Relaxed structures from a DFT study of TiCl4 adsorbed on Pt(111), with a quarter layer of O in fcc hollows (2×2)

They can include metastable forms and reference structures, such as a clean host or a free molecule. Learned potentials proposed many of the starting structures, and made any amorphous part.

A slab (Cl4O4Pt64Ti), relaxed in r2SCAN+rVV10 with the first 32 atoms held:
73
Lattice="11.1024 0 0 -5.5512 9.615 0 0 0 29" pbc="T T F"
Pt 0 1.603 5
Pt 2.776 1.603 5
Pt 5.551 1.603 5
Pt 8.327 1.603 5
Pt -1.388 4.006 5
Pt 1.388 4.006 5
Pt 4.163 4.006 5
Pt 6.939 4.006 5
Pt -2.776 6.41 5
Pt 0 6.41 5
Pt 2.776 6.41 5
Pt 5.551 6.41 5
Pt -4.163 8.814 5
Pt -1.388 8.814 5
Pt 1.388 8.814 5
Pt 4.163 8.814 5
Pt 1.388 0.801 7.266
Pt 4.163 0.801 7.266
Pt 6.939 0.801 7.266
Pt 9.715 0.801 7.266
Pt 0 3.205 7.266
Pt 2.776 3.205 7.266
Pt 5.551 3.205 7.266
Pt 8.327 3.205 7.266
Pt -1.388 5.609 7.266
Pt 1.388 5.609 7.266
Pt 4.163 5.609 7.266
Pt 6.939 5.609 7.266
Pt -2.776 8.012 7.266
Pt 0 8.012 7.266
Pt 2.776 8.012 7.266
Pt 5.551 8.012 7.266
Pt -1.347 2.374 9.483
Pt 4.195 2.37 9.484
Pt -2.746 4.785 9.504
Pt 0.035 4.812 9.504
Pt 2.801 4.797 9.491
Pt 5.588 4.783 9.493
Pt -4.125 7.189 9.489
Pt -5.53 9.587 9.509
Pt -2.73 9.583 9.497
Pt 0.047 9.58 9.521
Pt 2.802 9.576 9.518
Pt 1.426 2.336 9.556
Pt 6.976 2.378 9.599
Pt -1.361 7.195 9.615
Pt 1.428 7.196 9.621
Pt 4.212 7.194 9.614
Pt 4.215 3.943 11.721
Pt -1.326 3.955 11.739
Pt -4.116 8.789 11.749
Pt 2.754 1.613 11.844
Pt 5.639 1.609 11.836
Pt 8.339 1.613 11.812
Pt 1.432 3.968 11.757
Pt -2.69 6.411 11.825
Pt 5.565 6.406 11.807
Pt -1.364 8.725 11.825
Pt 0.125 1.632 11.865
Pt 6.987 3.912 11.866
Pt 0.04 6.319 11.927
Pt 2.816 6.305 11.882
Pt 4.23 8.718 11.852
Pt 1.437 8.764 11.876
O 4.208 0.775 12.973
O 9.779 0.794 12.957
O 6.989 5.566 12.991
O 2.955 5.77 13.812
Cl -0.011 6.163 14.243
Cl 1.413 9.108 14.238
Ti 2.439 7.021 14.88
Cl 4.411 8.038 15.193
Cl 1.995 6.222 16.878

A slab (O4Pt64), relaxed in r2SCAN+rVV10 with the first 32 atoms held:
68
Lattice="11.1024 0 0 -5.5512 9.615 0 0 0 25" pbc="T T F"
Pt 0 1.603 5
Pt 2.776 1.603 5
Pt 5.551 1.603 5
Pt 8.327 1.603 5
Pt -1.388 4.006 5
Pt 1.388 4.006 5
Pt 4.163 4.006 5
Pt 6.939 4.006 5
Pt -2.776 6.41 5
Pt 0 6.41 5
Pt 2.776 6.41 5
Pt 5.551 6.41 5
Pt -4.163 8.814 5
Pt -1.388 8.814 5
Pt 1.388 8.814 5
Pt 4.163 8.814 5
Pt 1.388 0.801 7.266
Pt 4.163 0.801 7.266
Pt 6.939 0.801 7.266
Pt 9.715 0.801 7.266
Pt 0 3.205 7.266
Pt 2.776 3.205 7.266
Pt 5.551 3.205 7.266
Pt 8.327 3.205 7.266
Pt -1.388 5.609 7.266
Pt 1.388 5.609 7.266
Pt 4.163 5.609 7.266
Pt 6.939 5.609 7.266
Pt -2.776 8.012 7.266
Pt 0 8.012 7.266
Pt 2.776 8.012 7.266
Pt 5.551 8.012 7.266
Pt -1.361 2.369 9.538
Pt 4.228 2.364 9.521
Pt -2.739 4.791 9.51
Pt 0.053 4.8 9.501
Pt 2.805 4.79 9.5
Pt 5.591 4.789 9.499
Pt -4.123 7.189 9.507
Pt 1.438 7.225 9.547
Pt -5.519 9.597 9.508
Pt -2.739 9.597 9.482
Pt 0.044 9.599 9.501
Pt 2.816 9.607 9.524
Pt 1.403 2.408 9.569
Pt 7.006 2.398 9.594
Pt -1.34 7.157 9.575
Pt 4.207 7.183 9.605
Pt -1.29 4.022 11.735
Pt 4.196 3.975 11.747
Pt 2.832 1.557 11.796
Pt 6.976 3.929 11.818
Pt 1.437 8.718 11.794
Pt 4.231 8.716 11.846
Pt -4.081 8.792 11.76
Pt -1.358 8.825 11.781
Pt 0.169 1.599 11.85
Pt 5.462 1.607 11.857
Pt 8.411 1.711 11.919
Pt 1.447 3.894 11.869
Pt -2.65 6.449 11.87
Pt -0.017 6.429 11.862
Pt 2.899 6.387 11.865
Pt 5.563 6.415 11.862
O 6.917 0.744 12.952
O 9.86 0.745 12.99
O 1.447 5.566 12.984
O 7.011 5.581 12.978

A slab (Cl4O4Pt64Ti), relaxed in rev-vdW-DF2 with the first 32 atoms held:
73
Lattice="11.1835 0 0 -5.5917 9.6852 0 0 0 29.2117" pbc="T T F"
Pt 0 1.615 5.037
Pt 2.796 1.615 5.037
Pt 5.591 1.615 5.037
Pt 8.388 1.615 5.037
Pt -1.398 4.035 5.037
Pt 1.398 4.035 5.037
Pt 4.193 4.035 5.037
Pt 6.99 4.035 5.037
Pt -2.796 6.457 5.037
Pt 0 6.457 5.037
Pt 2.796 6.457 5.037
Pt 5.592 6.457 5.037
Pt -4.193 8.878 5.037
Pt -1.398 8.878 5.037
Pt 1.398 8.878 5.037
Pt 4.193 8.878 5.037
Pt 1.398 0.807 7.319
Pt 4.193 0.807 7.319
Pt 6.99 0.807 7.319
Pt 9.786 0.807 7.319
Pt 0 3.228 7.319
Pt 2.796 3.228 7.319
Pt 5.592 3.228 7.319
Pt 8.388 3.228 7.319
Pt -1.398 5.65 7.319
Pt 1.398 5.65 7.319
Pt 4.193 5.65 7.319
Pt 6.99 5.65 7.319
Pt -2.796 8.07 7.319
Pt 0 8.07 7.319
Pt 2.796 8.07 7.319
Pt 5.592 8.07 7.319
Pt -1.362 2.409 9.544
Pt 0.042 4.835 9.549
Pt 1.416 2.414 9.643
Pt 7.037 2.416 9.646
Pt -2.767 4.838 9.553
Pt 2.843 4.816 9.595
Pt 5.603 4.808 9.586
Pt -4.162 7.241 9.553
Pt 1.438 7.241 9.554
Pt -5.562 9.664 9.56
Pt -2.748 9.677 9.607
Pt 0.012 9.677 9.609
Pt 2.831 9.663 9.554
Pt 4.211 2.39 9.678
Pt -1.36 7.244 9.672
Pt 4.233 7.239 9.681
Pt -1.344 4.023 11.812
Pt -4.142 8.845 11.811
Pt 1.47 8.836 11.808
Pt 0.073 1.625 11.861
Pt 5.678 1.562 11.941
Pt 8.415 1.626 11.861
Pt 1.422 3.962 11.883
Pt 7.07 3.97 11.887
Pt -2.685 6.474 11.914
Pt -0.001 6.459 11.891
Pt 2.894 6.468 11.945
Pt 5.609 6.467 11.926
Pt 4.247 8.789 11.947
Pt 2.839 1.575 12.005
Pt 4.255 4.01 11.962
Pt -1.336 8.866 12.012
O 9.835 0.778 13.071
O 1.447 5.625 13.076
O 7.063 5.625 13.076
O 6.001 1.569 13.945
Cl 2.075 1.524 14.326
Cl 4.244 4 14.372
Cl -1.306 8.82 14.418
Ti 4.474 1.576 14.735
Cl 4.784 1.594 16.906

A slab (Cl4O4Pt64Ti), relaxed in vdW-DF2 with the first 32 atoms held:
73
Lattice="11.6431 0 0 -5.8215 10.0832 0 0 0 30.4123" pbc="T T F"
Pt 0 1.681 5.244
Pt 2.911 1.681 5.244
Pt 5.821 1.681 5.244
Pt 8.732 1.681 5.244
Pt -1.456 4.201 5.244
Pt 1.456 4.201 5.244
Pt 4.366 4.201 5.244
Pt 7.277 4.201 5.244
Pt -2.911 6.722 5.244
Pt 0 6.722 5.244
Pt 2.911 6.722 5.244
Pt 5.821 6.722 5.244
Pt -4.366 9.243 5.244
Pt -1.456 9.243 5.244
Pt 1.456 9.243 5.244
Pt 4.366 9.243 5.244
Pt 1.456 0.84 7.62
Pt 4.366 0.84 7.62
Pt 7.277 0.84 7.62
Pt 10.188 0.84 7.62
Pt 0 3.361 7.62
Pt 2.911 3.361 7.62
Pt 5.821 3.361 7.62
Pt 8.732 3.361 7.62
Pt -1.456 5.882 7.62
Pt 1.456 5.882 7.62
Pt 4.366 5.882 7.62
Pt 7.277 5.882 7.62
Pt -2.911 8.402 7.62
Pt 0 8.402 7.62
Pt 2.911 8.402 7.62
Pt 5.821 8.402 7.62
Pt -1.416 2.508 9.926
Pt -2.883 5.044 9.94
Pt 0.051 5.041 9.935
Pt -4.334 7.525 9.943
Pt 1.507 7.528 9.943
Pt 2.957 10.053 9.942
Pt 1.477 2.512 10.028
Pt 7.329 2.507 10.036
Pt 2.968 5.011 10.003
Pt 5.831 5.001 9.989
Pt -5.792 10.054 9.951
Pt -2.855 10.072 9.997
Pt 0.014 10.077 10.01
Pt 4.387 2.494 10.071
Pt 4.414 7.53 10.072
Pt -1.408 7.554 10.074
Pt -1.389 4.195 12.28
Pt -4.317 9.184 12.283
Pt 1.569 9.172 12.279
Pt 5.914 1.596 12.415
Pt 0.115 1.702 12.35
Pt 8.746 1.708 12.353
Pt 1.482 4.076 12.386
Pt 7.38 4.09 12.38
Pt -0.023 6.743 12.405
Pt -2.745 6.768 12.44
Pt 2.965 1.609 12.46
Pt 4.441 4.179 12.472
Pt 3.067 6.745 12.491
Pt 5.815 6.746 12.469
Pt 4.436 9.101 12.497
Pt -1.374 9.229 12.532
O 10.252 0.814 13.491
O 1.513 5.844 13.491
O 7.374 5.846 13.492
O 6.159 1.642 14.485
Cl 2.306 1.595 14.975
Cl 4.459 4.127 15.008
Cl -1.306 9.235 15.068
Ti 4.709 1.649 15.44
Cl 5.197 1.671 17.61

A slab (O4Pt64), relaxed in vdW-DF2 with the first 32 atoms held:
68
Lattice="11.6431 0 0 -5.8215 10.0832 0 0 0 30.4123" pbc="T T F"
Pt 0 1.681 5.244
Pt 2.911 1.681 5.244
Pt 5.821 1.681 5.244
Pt 8.732 1.681 5.244
Pt -1.456 4.201 5.244
Pt 1.456 4.201 5.244
Pt 4.366 4.201 5.244
Pt 7.277 4.201 5.244
Pt -2.911 6.722 5.244
Pt 0 6.722 5.244
Pt 2.911 6.722 5.244
Pt 5.821 6.722 5.244
Pt -4.366 9.243 5.244
Pt -1.456 9.243 5.244
Pt 1.456 9.243 5.244
Pt 4.366 9.243 5.244
Pt 1.456 0.84 7.62
Pt 4.366 0.84 7.62
Pt 7.277 0.84 7.62
Pt 10.188 0.84 7.62
Pt 0 3.361 7.62
Pt 2.911 3.361 7.62
Pt 5.821 3.361 7.62
Pt 8.732 3.361 7.62
Pt -1.456 5.882 7.62
Pt 1.456 5.882 7.62
Pt 4.366 5.882 7.62
Pt 7.277 5.882 7.62
Pt -2.911 8.402 7.62
Pt 0 8.402 7.62
Pt 2.911 8.402 7.62
Pt 5.821 8.402 7.62
Pt -2.86 10.051 9.928
Pt 5.871 0.001 9.978
Pt -1.393 2.482 9.962
Pt 1.498 2.504 10.034
Pt 4.453 2.501 9.958
Pt -2.869 4.984 10.027
Pt 0.095 5.013 9.95
Pt 3.001 4.999 10.031
Pt 5.919 4.993 10.003
Pt -4.314 7.51 9.954
Pt -1.399 7.485 10.035
Pt 1.51 7.514 9.955
Pt 2.966 10.036 9.95
Pt -5.785 10.057 9.98
Pt 7.362 2.498 10.087
Pt 4.429 7.522 10.057
Pt 3.052 1.589 12.329
Pt 8.74 1.621 12.333
Pt -1.225 4.188 12.284
Pt 4.419 4.21 12.334
Pt 1.518 9.139 12.313
Pt -4.254 9.21 12.309
Pt 5.824 6.705 12.406
Pt -1.377 9.208 12.373
Pt 5.869 1.429 12.517
Pt 0.23 1.672 12.486
Pt 1.595 3.992 12.526
Pt -0.033 6.739 12.473
Pt -2.742 6.799 12.454
Pt 3.068 6.765 12.479
Pt 4.479 9.09 12.501
Pt 7.744 4.039 12.804
O 10.27 0.8 13.496
O 5.885 3.274 13.457
O 1.539 5.835 13.501
O 7.372 5.948 13.551
